Relaxed structures: P-3m1 HfTe2(0001) on P63/mmc AuSn(10-10)

9 cells of HfTe2(0001) on 5 of AuSn(10-10), with [5-4-10] along [2-423]; the film is strained by +0.8% and −2.0% in the plane and +0.6% along its normal. The learned potential PET-MAD placed the film on the substrate, for up to three pairs of terminations. DFT then relaxed up to 6 Å on each side of the interface, with the rest of the substrate held and the rest of the film rigid, and the same atoms of each slab alone.

The interface (40 Au, 18 Hf, 40 Sn and 36 Te atoms), relaxed in r2SCAN+rVV10:
134
Lattice="-8.6686 5.5855 0 -4.3343 -11.171 0 0 0 40.32" pbc="T T F"
Sn -4.315 -9.776 6.999
Sn -8.649 -4.191 6.999
Sn -4.315 -4.191 6.999
Sn -8.649 1.395 6.999
Sn -4.315 1.395 6.999
Au -6.482 -8.371 8.141
Au -10.818 -5.596 8.149
Au -6.484 -5.596 8.149
Au -10.816 -2.785 8.141
Au -6.482 -2.785 8.141
Au -2.148 -2.785 8.141
Au -10.818 -0.011 8.149
Au -6.484 -0.01 8.149
Au -2.15 -0.01 8.149
Au -6.482 2.8 8.141
Sn -8.65 -6.983 9.255
Sn -4.316 -6.983 9.255
Sn -8.65 -1.397 9.255
Sn -4.316 -1.397 9.255
Sn -8.65 4.188 9.255
Sn -10.835 -4.188 10.637
Sn -6.501 -4.188 10.637
Sn -2.167 -4.188 10.637
Sn -6.501 1.397 10.637
Sn -2.167 1.397 10.637
Au -4.334 -8.378 11.796
Au -8.669 -5.586 11.796
Au -4.334 -5.586 11.796
Au -8.669 -2.793 11.796
Au -4.334 -2.793 11.796
Au -8.669 0 11.796
Au -4.334 0 11.796
Au 0 0 11.796
Au -8.669 2.793 11.796
Au -4.334 2.793 11.796
Sn -6.501 -6.982 13.047
Sn -10.836 -1.396 13.047
Sn -6.501 -1.396 13.047
Sn -2.167 -1.396 13.047
Sn -6.501 4.189 13.047
Sn -4.334 -9.775 14.298
Sn -8.669 -4.189 14.298
Sn -4.334 -4.189 14.298
Sn -8.669 1.396 14.298
Sn -4.334 1.396 14.298
Au -6.505 -8.39 15.506
Au -10.826 -5.58 15.514
Au -6.502 -5.582 15.509
Au -2.171 -5.579 15.505
Au -10.836 -2.807 15.51
Au -6.505 -2.806 15.517
Au -2.181 -2.801 15.516
Au -6.498 0.006 15.5
Au -2.16 0.009 15.514
Au -6.511 2.782 15.515
Sn -8.668 -7.003 16.689
Sn -4.334 -7.001 16.684
Sn -8.672 -1.393 16.678
Sn -4.339 -1.383 16.684
Sn -8.67 4.189 16.679
Sn -2.234 -4.206 18.041
Sn -6.543 1.367 18.033
Sn -2.185 1.4 18.043
Sn -10.853 -4.192 18.052
Sn -6.549 -4.198 18.052
Au -8.7 -5.583 19.141
Au -4.412 -5.588 19.125
Au -8.687 -2.805 19.14
Au -4.403 -2.816 19.135
Au -8.77 -0.005 19.125
Au -0.032 0.017 19.146
Au -8.712 2.75 19.131
Au -4.305 -8.389 19.164
Au -4.387 0.008 19.151
Au -4.345 2.759 19.174
Sn -2.203 -1.408 20.158
Sn -6.535 4.166 20.167
Sn -6.527 -7.005 20.267
Sn -10.881 -1.358 20.34
Sn -6.558 -1.351 20.255
Te -4.594 -8.929 23.007
Te -3.154 -5.218 23.042
Te -9.404 -2.737 23.043
Te -7.962 0.98 23.011
Te -4.113 1.614 23.003
Te -10.859 -6.454 23.121
Te -7.015 -5.826 23.093
Te -5.554 -2.13 23.107
Te -1.708 -1.499 23.13
Hf -8.726 -7.339 24.831
Hf -4.881 -6.69 24.815
Hf -11.187 -4.143 24.831
Hf -9.702 -0.468 24.809
Hf -5.856 0.173 24.814
Hf -2.021 0.824 24.814
Hf -8.251 3.199 24.845
Hf -7.334 -3.559 24.869
Hf -3.458 -2.982 24.869
Te -8.586 5.507 26.535
Te -6.645 -8.135 26.59
Te -9.084 -5.052 26.553
Te -5.222 -4.435 26.576
Te -11.466 -1.918 26.58
Te -7.615 -1.295 26.574
Te -3.757 -0.684 26.552
Te -10.023 1.771 26.585
Te -6.165 2.4 26.591
Te -4.542 -8.993 29.823
Te -10.802 -6.51 29.823
Te -6.95 -5.89 29.823
Te -3.097 -5.269 29.823
Te -9.357 -2.787 29.823
Te -5.505 -2.166 29.823
Te -1.652 -1.546 29.823
Te -7.913 0.937 29.823
Te -4.06 1.558 29.823
Hf -8.703 -7.353 31.583
Hf -4.85 -6.732 31.583
Hf -11.111 -4.25 31.583
Hf -7.258 -3.629 31.583
Hf -3.405 -3.009 31.583
Hf -9.666 -0.526 31.583
Hf -5.813 0.094 31.583
Hf -1.961 0.715 31.583
Hf -8.221 3.197 31.583
Te -6.599 -8.185 33.346
Te -9.007 -5.082 33.346
Te -5.154 -4.461 33.346
Te -11.415 -1.979 33.346
Te -7.562 -1.358 33.346
Te -3.71 -0.737 33.346
Te -9.97 1.745 33.346
Te -6.118 2.366 33.346
Te -8.525 5.469 33.346

The strained slab of P-3m1 HfTe2(0001) alone (18 Hf and 36 Te atoms), relaxed in r2SCAN+rVV10:
54
Lattice="-8.6686 5.5855 0 -4.3343 -11.171 0 0 0 24" pbc="T T F"
Te -4.624 -8.97 6.822
Te -10.884 -6.488 6.821
Te -7.032 -5.866 6.82
Te -3.178 -5.245 6.823
Te -9.44 -2.764 6.822
Te -5.587 -2.145 6.823
Te -1.733 -1.524 6.822
Te -7.994 0.959 6.822
Te -4.143 1.58 6.823
Hf -8.78 -7.333 8.585
Hf -4.927 -6.712 8.587
Hf -11.188 -4.229 8.585
Hf -7.335 -3.611 8.585
Hf -3.481 -2.988 8.587
Hf -9.742 -0.505 8.586
Hf -5.889 0.112 8.586
Hf -2.037 0.734 8.586
Hf -8.296 3.217 8.586
Te -6.684 -8.162 10.345
Te -9.091 -5.059 10.344
Te -5.238 -4.438 10.344
Te -11.499 -1.959 10.344
Te -7.645 -1.336 10.344
Te -3.792 -0.714 10.345
Te -10.053 1.768 10.344
Te -6.201 2.388 10.344
Te -8.61 5.491 10.344
Te -4.569 -9.002 13.657
Te -10.83 -6.52 13.657
Te -6.977 -5.899 13.657
Te -3.124 -5.278 13.657
Te -9.385 -2.796 13.657
Te -5.532 -2.175 13.657
Te -1.68 -1.555 13.657
Te -7.94 0.928 13.657
Te -4.087 1.548 13.657
Hf -8.73 -7.362 15.416
Hf -4.878 -6.742 15.416
Hf -11.138 -4.259 15.416
Hf -7.285 -3.639 15.416
Hf -3.433 -3.018 15.416
Hf -9.694 -0.536 15.416
Hf -5.841 0.085 15.416
Hf -1.988 0.706 15.416
Hf -8.249 3.188 15.416
Te -6.627 -8.194 17.179
Te -9.034 -5.091 17.179
Te -5.182 -4.47 17.179
Te -11.443 -1.988 17.179
Te -7.59 -1.367 17.179
Te -3.737 -0.747 17.179
Te -9.998 1.736 17.179
Te -6.145 2.356 17.179
Te -8.553 5.46 17.179
